Relaxed structures: R-3 CaSnO3(0001) on Fm-3m BaO(100)

3 cells of CaSnO3(0001) on 5 of BaO(100), with [1-210] along [001]; the film is strained by +0.2% and −3.5% in the plane and +1.6% along its normal. The learned potential PET-MAD placed the film on the substrate, for up to three pairs of terminations. DFT then relaxed up to 6 Å on each side of the interface, with the rest of the substrate held and the rest of the film rigid, and the same atoms of each slab alone.

The interface (35 Ba, 24 Ca, 107 O and 24 Sn atoms), relaxed in r2SCAN+rVV10:
190
Lattice="3.9007 3.9007 0 -11.702 7.8013 0 0 0 51.2" pbc="T T F"
Ba -3.901 3.9 6.547
Ba -0.001 3.899 6.547
Ba 3.9 3.899 6.547
Ba -7.802 7.8 6.547
Ba -3.901 7.8 6.547
O -1.955 1.942 6.686
O -5.856 5.843 6.686
O -1.955 5.843 6.686
O -9.757 9.743 6.686
O -5.856 9.743 6.686
O -3.908 3.905 9.219
O -0.007 3.905 9.219
O 3.893 3.905 9.219
O -7.809 7.806 9.219
O -3.908 7.806 9.219
Ba -1.947 1.954 9.277
Ba 1.953 1.954 9.277
Ba -5.848 5.855 9.277
Ba -1.947 5.855 9.277
Ba -5.848 9.755 9.277
Ba 0 0 12.057
O -1.95 1.95 12.057
O 1.95 1.95 12.057
Ba -3.901 3.901 12.057
Ba 0 3.901 12.057
O -5.851 5.851 12.057
O -1.95 5.851 12.057
Ba -7.801 7.801 12.057
Ba -3.901 7.801 12.057
O -5.851 9.752 12.057
O 0 0 14.816
Ba -1.95 1.95 14.816
Ba 1.95 1.95 14.816
O -3.901 3.901 14.816
O 0 3.901 14.816
Ba -5.851 5.851 14.816
Ba -1.95 5.851 14.816
O -7.801 7.801 14.816
O -3.901 7.801 14.816
Ba -5.851 9.752 14.816
Ba 0 0 17.574
O -1.95 1.95 17.574
O 1.95 1.95 17.574
Ba -3.901 3.901 17.574
Ba 0 3.901 17.574
O -5.851 5.851 17.574
O -1.95 5.851 17.574
Ba -7.801 7.801 17.574
Ba -3.901 7.801 17.574
O -5.851 9.752 17.574
Ba -5.853 9.788 20.242
O 0.005 0.019 20.313
Ba -5.839 5.857 20.307
Ba 1.957 1.958 20.355
Ba -1.98 5.85 20.438
O -7.768 7.827 20.414
O -3.873 7.804 20.366
Ba -1.918 1.888 20.464
O -3.887 3.842 20.515
O -0.051 3.907 20.533
O -5.826 5.882 22.824
O -5.762 9.83 22.763
O -9.707 9.742 22.895
Ba -7.747 7.818 22.993
O -1.846 1.774 23.231
Ba 0.095 3.73 23.19
Ba -4.071 3.996 23.15
O -2.119 5.948 23.212
Ba -4.048 8.013 23.162
Ba -7.542 11.505 23.337
Ca -1.754 1.532 25.383
Ca -2.41 6.063 25.366
O -7.384 5.664 25.97
O -9.987 8.171 25.96
O -6.464 9.22 25.983
O -0.014 2.689 26.068
O 2.899 3.337 26.123
O -5.228 3.946 26.084
O -2.323 3.973 26.066
O 0.031 5.442 26.067
O -4.531 6.728 26.134
Ca -7.934 7.695 26.476
Sn 1.585 2.08 27.046
Sn -4.85 8.506 27.018
Sn -3.762 3.208 27.235
Sn -7.104 10.779 27.219
Sn -5.774 5.487 27.258
Sn -0.713 4.075 27.413
O -9.274 6.278 28.243
O -8.422 9.471 28.231
O -6.132 7.314 28.255
O 0.562 0.754 28.419
O -3.325 8.335 28.43
O -2.097 2.976 28.493
O 0.976 3.506 28.463
O -4.253 4.798 28.487
O -0.895 5.831 28.509
Ca -1.47 1.053 29.418
Ca -2.85 6.331 29.427
Ca -8.011 7.628 29.533
Ca -4.978 8.535 30.204
Ca 1.474 2.016 30.253
Ca -3.692 3.304 30.32
O -0.506 2.37 31.255
O 2.899 3.52 31.259
O -2.302 4.82 31.259
O 0.751 5.247 31.259
O -7.503 6.12 31.259
O -4.45 6.548 31.259
O -1.807 7.571 31.255
O -9.651 7.848 31.259
O -7.008 8.871 31.255
Sn -0.661 4.144 32.255
Sn -5.862 5.444 32.255
Sn -7.162 10.645 32.255
Sn -1.553 1.13 32.616
Sn -2.853 6.331 32.616
Sn -8.054 7.631 32.616
O 0.088 0.454 33.614
O -1.707 2.902 33.617
O 0.936 3.924 33.609
O -4.265 5.225 33.609
O -1.213 5.654 33.614
O -9.466 6.525 33.609
O -6.413 6.955 33.614
O -3.007 8.103 33.617
O -8.208 9.404 33.617
Ca 1.494 1.963 34.589
Ca -3.707 3.263 34.589
Ca -5.007 8.464 34.589
Ca -0.673 4.178 35.444
Ca -5.874 5.478 35.444
Ca -7.174 10.679 35.444
O -0.116 2.214 36.423
O 2.527 3.237 36.418
O -2.673 4.537 36.418
O 0.732 5.687 36.422
O -7.874 5.837 36.418
O -4.469 6.987 36.422
O -1.416 7.415 36.423
O -9.67 8.287 36.422
O -6.617 8.715 36.423
Sn -1.528 1.11 37.418
Sn -2.828 6.311 37.418
Sn -8.029 7.611 37.418
Sn 1.481 1.997 37.779
Sn -3.72 3.297 37.779
Sn -5.02 8.498 37.779
O 0.069 0.891 38.773
O -2.079 2.621 38.777
O 1.327 3.769 38.78
O -3.874 5.069 38.78
O -1.231 6.092 38.773
O -9.075 6.37 38.78
O -6.432 7.392 38.773
O -3.38 7.821 38.777
O -8.58 9.122 38.777
Ca -0.673 4.13 39.753
Ca -5.874 5.43 39.753
Ca -7.174 10.631 39.753
Ca -1.56 1.138 40.605
Ca -2.86 6.339 40.605
Ca -8.061 7.639 40.605
O -0.146 2.621 41.579
O 2.863 3.066 41.587
O -5.347 3.921 41.579
O -2.338 4.366 41.587
O 0.341 5.422 41.586
O -7.539 5.666 41.587
O -4.859 6.722 41.586
O -10.06 8.022 41.586
O -6.647 9.122 41.579
Sn 1.469 1.965 42.675
Sn -3.732 3.265 42.675
Sn -5.032 8.466 42.675
Sn -0.723 4.151 42.878
Sn -5.924 5.451 42.878
Sn -7.224 10.652 42.878
O 0.389 0.676 43.932
O -2.086 3.052 43.927
O 0.893 3.516 43.922
O -4.308 4.816 43.922
O -0.911 5.877 43.932
O -6.112 7.177 43.932
O -3.386 8.253 43.927
O -8.587 9.553 43.927
O -5.608 10.017 43.922
Ca -1.607 1.083 44.659
Ca -2.907 6.284 44.659
Ca -8.108 7.584 44.659

The strained slab of R-3 CaSnO3(0001) alone (24 Ca, 72 O and 24 Sn atoms), relaxed in r2SCAN+rVV10:
120
Lattice="3.9007 3.9007 0 -11.702 7.8013 0 0 0 33.6" pbc="T T F"
Ca -1.461 1.162 7.202
Ca -2.761 6.363 7.202
Ca -7.962 7.664 7.202
O -0.044 2.635 7.88
O 2.922 3.079 7.88
O -5.245 3.935 7.88
O -2.28 4.379 7.881
O 0.432 5.471 7.875
O -7.48 5.68 7.881
O -4.768 6.771 7.875
O -9.97 8.072 7.875
O -6.545 9.136 7.88
Sn 1.557 1.991 8.937
Sn -3.644 3.291 8.938
Sn -4.944 8.492 8.938
Sn -0.634 4.176 9.132
Sn -5.835 5.476 9.132
Sn -7.136 10.677 9.132
O 0.484 0.718 10.219
O -2.023 3.068 10.219
O 0.981 3.524 10.229
O -4.22 4.824 10.229
O -0.816 5.919 10.22
O -6.017 7.219 10.22
O -3.324 8.269 10.22
O -8.525 9.568 10.219
O -5.52 10.025 10.229
Ca -1.506 1.101 11.22
Ca -2.806 6.302 11.22
Ca -8.007 7.602 11.22
Ca 1.51 2.014 12.07
Ca -3.69 3.314 12.07
Ca -4.991 8.515 12.07
O -0.499 2.368 13.038
O 2.906 3.518 13.042
O -2.295 4.818 13.042
O 0.758 5.246 13.043
O -7.495 6.119 13.042
O -4.443 6.546 13.043
O -1.799 7.569 13.038
O -9.644 7.846 13.043
O -7 8.869 13.038
Sn -0.654 4.142 14.038
Sn -5.854 5.442 14.038
Sn -7.155 10.643 14.038
Sn -1.546 1.128 14.399
Sn -2.846 6.329 14.399
Sn -8.047 7.629 14.399
O 0.095 0.452 15.397
O -1.7 2.901 15.4
O 0.943 3.923 15.393
O -4.258 5.223 15.393
O -1.205 5.653 15.397
O -9.459 6.523 15.393
O -6.406 6.953 15.397
O -3 8.102 15.4
O -8.201 9.402 15.4
Ca 1.501 1.961 16.373
Ca -3.7 3.261 16.373
Ca -5 8.462 16.373
Ca -0.666 4.176 17.228
Ca -5.867 5.476 17.228
Ca -7.167 10.677 17.228
O -0.109 2.212 18.206
O 2.535 3.235 18.202
O -2.666 4.535 18.202
O 0.739 5.685 18.205
O -7.867 5.835 18.202
O -4.462 6.985 18.205
O -1.409 7.413 18.206
O -9.662 8.286 18.205
O -6.61 8.713 18.206
Sn -1.52 1.108 19.202
Sn -2.821 6.309 19.202
Sn -8.021 7.609 19.202
Sn 1.488 1.995 19.563
Sn -3.713 3.295 19.563
Sn -5.013 8.496 19.563
O 0.076 0.889 20.556
O -2.072 2.619 20.561
O 1.334 3.768 20.563
O -3.867 5.068 20.563
O -1.224 6.09 20.556
O -9.068 6.368 20.563
O -6.425 7.39 20.556
O -3.372 7.82 20.561
O -8.573 9.12 20.561
Ca -0.666 4.128 21.536
Ca -5.867 5.428 21.536
Ca -7.167 10.629 21.536
Ca -1.553 1.137 22.388
Ca -2.853 6.337 22.388
Ca -8.054 7.638 22.388
O -0.138 2.619 23.363
O 2.87 3.064 23.37
O -5.339 3.92 23.363
O -2.331 4.364 23.37
O 0.349 5.42 23.37
O -7.532 5.664 23.37
O -4.852 6.72 23.37
O -10.053 8.02 23.37
O -6.64 9.12 23.363
Sn 1.476 1.963 24.459
Sn -3.724 3.264 24.459
Sn -5.025 8.464 24.459
Sn -0.716 4.149 24.662
Sn -5.917 5.449 24.662
Sn -7.217 10.65 24.662
O 0.396 0.674 25.716
O -2.079 3.05 25.711
O 0.9 3.514 25.706
O -4.301 4.814 25.706
O -0.904 5.875 25.716
O -6.105 7.175 25.716
O -3.379 8.251 25.711
O -8.58 9.551 25.711
O -5.601 10.015 25.706
Ca -1.599 1.081 26.442
Ca -2.9 6.282 26.442
Ca -8.101 7.582 26.442
